Relaxed surfaces of Sc5S6 (C2/m)

Miller indices refer to the conventional cell with roughly a = 6.4 Å, b = 11.0 Å, c = 6.4 Å, beta = 109.5°. A slab's termination, or an adsorbate's site, needn't be the most stable one. Unless it was free, the lattice is the bulk crystal's, which may come from another functional.

A (131) slab (24 S and 20 Sc atoms), relaxed in r2SCAN:
44
Lattice="8.1962 0 0 3.2717 9.8552 0 0 0 22.737" pbc="T T F"
S 1.648 4.925 7.137
S 3.199 1.673 7.416
S 6.55 3.344 7.41
S 4.937 6.572 7.383
S 8.199 8.153 7.411
S 3.363 9.815 7.419
Sc 5.791 9.056 7.64
Sc 8.97 2.466 7.66
Sc 4.094 4.081 7.669
Sc 7.413 5.73 7.675
Sc 10.64 7.39 7.659
S 5.74 0.824 10.046
Sc 8.167 0.011 10.078
Sc 3.298 1.662 10.069
S 0.826 2.487 10.1
Sc 6.566 3.248 10.071
S 4.091 4.107 10.112
S 7.383 5.739 10.118
Sc 4.898 6.551 10.096
S 2.449 7.361 10.088
Sc 8.235 8.228 10.055
S 5.746 9.031 10.104
S 3.268 1.615 12.637
S 9.816 4.926 12.633
S 4.917 6.596 12.649
Sc 2.467 7.406 12.641
S 8.179 8.218 12.619
S 3.274 9.85 12.625
Sc 5.724 0.854 12.666
Sc 8.993 2.44 12.668
S 6.55 3.278 12.691
Sc 4.123 4.091 12.659
Sc 7.326 5.729 12.682
Sc 8.196 0.021 15.068
Sc 3.32 1.636 15.077
Sc 9.77 4.901 15.097
Sc 4.922 6.567 15.078
Sc 8.149 8.227 15.062
S 5.74 0.758 15.327
S 0.895 2.429 15.321
S 4.002 4.143 15.318
S 7.363 5.804 15.326
S 10.625 7.386 15.354
S 5.717 9.033 15.6

A (10-1) slab (24 S and 20 Sc atoms), relaxed in r2SCAN:
44
Lattice="7.3338 0 0 0 11.0011 0 0 0 22.7114" pbc="T T F"
S 0.004 0 7.111
S 3.631 0 7.359
S 3.714 3.595 7.394
S 7.264 3.612 7.395
S 3.714 7.406 7.394
S 7.264 7.389 7.395
Sc 1.803 1.843 7.64
Sc 5.479 5.501 7.598
Sc 1.803 9.158 7.64
Sc 5.502 1.784 7.663
Sc 5.502 9.217 7.663
Sc 0.01 3.677 10.025
S 1.815 5.501 10.004
Sc 0.01 7.324 10.025
Sc 3.624 0 10.068
S 1.802 1.819 10.096
S 5.485 1.817 10.11
Sc 3.635 3.691 10.053
S 5.496 5.501 10.075
Sc 3.635 7.31 10.053
S 1.802 9.182 10.096
S 5.485 9.184 10.11
S 7.306 0 12.636
S 3.666 3.682 12.615
S 7.316 3.684 12.602
Sc 1.844 5.501 12.643
S 3.666 7.32 12.615
S 7.316 7.317 12.602
S 3.653 0 12.707
Sc 1.833 1.809 12.659
Sc 5.458 1.823 12.686
Sc 1.833 9.192 12.659
Sc 5.458 9.178 12.686
Sc 7.3 3.716 15.048
Sc 7.3 7.285 15.048
Sc 7.323 0 15.113
Sc 3.665 3.657 15.071
Sc 3.665 7.344 15.071
S 1.754 1.905 15.317
S 5.538 1.889 15.317
S 1.754 9.096 15.317
S 5.538 9.112 15.317
S 1.837 5.501 15.352
S 5.464 5.501 15.6
